Relaxed structures: F-43m InSb(110) on P213 FeSi(110)

1 cell of InSb(110) on 1 of FeSi(110), with [1-10] along [001]; the film is strained by −4.7% and −4.7% in the plane and +4.1% along its normal. The learned potential PET-MAD placed the film on the substrate, for up to three pairs of terminations. DFT then relaxed up to 6 Å on each side of the interface, with the rest of the substrate held and the rest of the film rigid, and the same atoms of each slab alone.

The interface (32 Fe, 10 In, 10 Sb and 32 Si atoms), relaxed in r2SCAN+rVV10:
84
Lattice="4.3987 0 0 0 6.2207 0 0 0 61.44" pbc="T T F"
Si 2.655 6.091 6.913
Si 1.746 3.683 7.508
Fe 0.466 5.555 7.488
Fe 3.926 3.19 8.139
Fe 1.729 1.525 8.299
Si 3.979 1.023 8.824
Fe 2.7 5.338 9.047
Si 0.408 4.687 9.575
Si 2.605 3.083 9.947
Si 1.801 0.586 10.52
Fe 0.481 2.402 10.514
Fe 3.907 0.006 11.23
Fe 1.708 4.657 11.396
Fe 2.692 2.252 12.072
Si 3.994 4.094 12.076
Si 0.401 1.555 12.636
Si 2.601 0 13.056
Si 1.798 3.678 13.624
Fe 0.497 5.518 13.624
Fe 3.902 3.11 14.326
Fe 1.703 1.555 14.477
Si 3.997 0.988 15.179
Fe 2.696 5.368 15.179
Si 0.401 4.665 15.747
Si 2.601 3.11 16.167
Si 1.798 0.568 16.734
Fe 0.497 2.408 16.734
Fe 3.902 0 17.437
Fe 1.703 4.665 17.587
Fe 2.696 2.257 18.29
Si 3.997 4.098 18.29
Si 0.401 1.555 18.857
Si 2.601 0 19.277
Si 1.798 3.678 19.845
Fe 0.497 5.518 19.845
Fe 3.902 3.11 20.547
Fe 1.703 1.555 20.698
Si 3.997 0.988 21.4
Fe 2.696 5.368 21.4
Si 0.401 4.665 21.968
Si 2.601 3.11 22.387
Si 1.798 0.568 22.955
Fe 0.497 2.408 22.955
Fe 3.902 0 23.657
Fe 1.703 4.665 23.808
Fe 2.696 2.257 24.51
Si 3.997 4.098 24.51
Si 0.401 1.555 25.078
Si 2.601 0 25.498
Si 1.796 3.676 26.065
Fe 0.497 5.518 26.062
Fe 3.904 3.111 26.759
Fe 1.703 1.55 26.917
Si 3.998 0.973 27.621
Fe 2.688 5.364 27.611
Si 0.403 4.689 28.189
Si 2.6 3.097 28.579
Fe 0.496 2.425 29.135
Si 1.794 0.544 29.223
Fe 3.915 0.025 29.879
Fe 1.728 4.612 30.003
Si 4.013 4.122 30.665
Fe 2.682 2.292 30.761
Si 0.453 1.608 31.203
In 2.769 0.144 32.285
Sb 1.568 3.828 32.572
Sb 3.842 0.852 34.915
In 1.64 2.55 35.19
Sb 1.509 4.165 37.453
In 3.709 5.826 37.452
Sb 3.708 1.055 39.854
In 1.509 2.716 39.853
Sb 1.509 4.165 42.256
In 3.709 5.826 42.255
Sb 3.708 1.055 44.657
In 1.509 2.716 44.656
Sb 1.509 4.165 47.059
In 3.709 5.826 47.057
Sb 3.708 1.055 49.46
In 1.509 2.716 49.459
Sb 1.511 4.218 51.8
In 3.711 5.907 51.943
In 1.506 2.22 53.708
Sb 3.705 0.797 54.573

The strained slab of F-43m InSb(110) alone (10 In and 10 Sb atoms), relaxed in r2SCAN+rVV10:
20
Lattice="4.3987 0 0 0 6.2207 0 0 0 35.84" pbc="T T F"
Sb 1.49 3.836 6.788
In 3.69 5.267 7.657
In 1.492 2.739 9.416
Sb 3.692 1.044 9.577
Sb 1.492 4.088 11.917
In 3.692 5.749 11.916
Sb 3.691 0.978 14.318
In 1.492 2.638 14.317
Sb 1.492 4.088 16.72
In 3.692 5.749 16.719
Sb 3.691 0.978 19.121
In 1.492 2.638 19.12
Sb 1.492 4.088 21.523
In 3.692 5.749 21.521
Sb 3.691 0.978 23.924
In 1.492 2.638 23.923
Sb 1.493 4.141 26.264
In 3.693 5.83 26.407
In 1.489 2.143 28.172
Sb 3.688 0.719 29.037
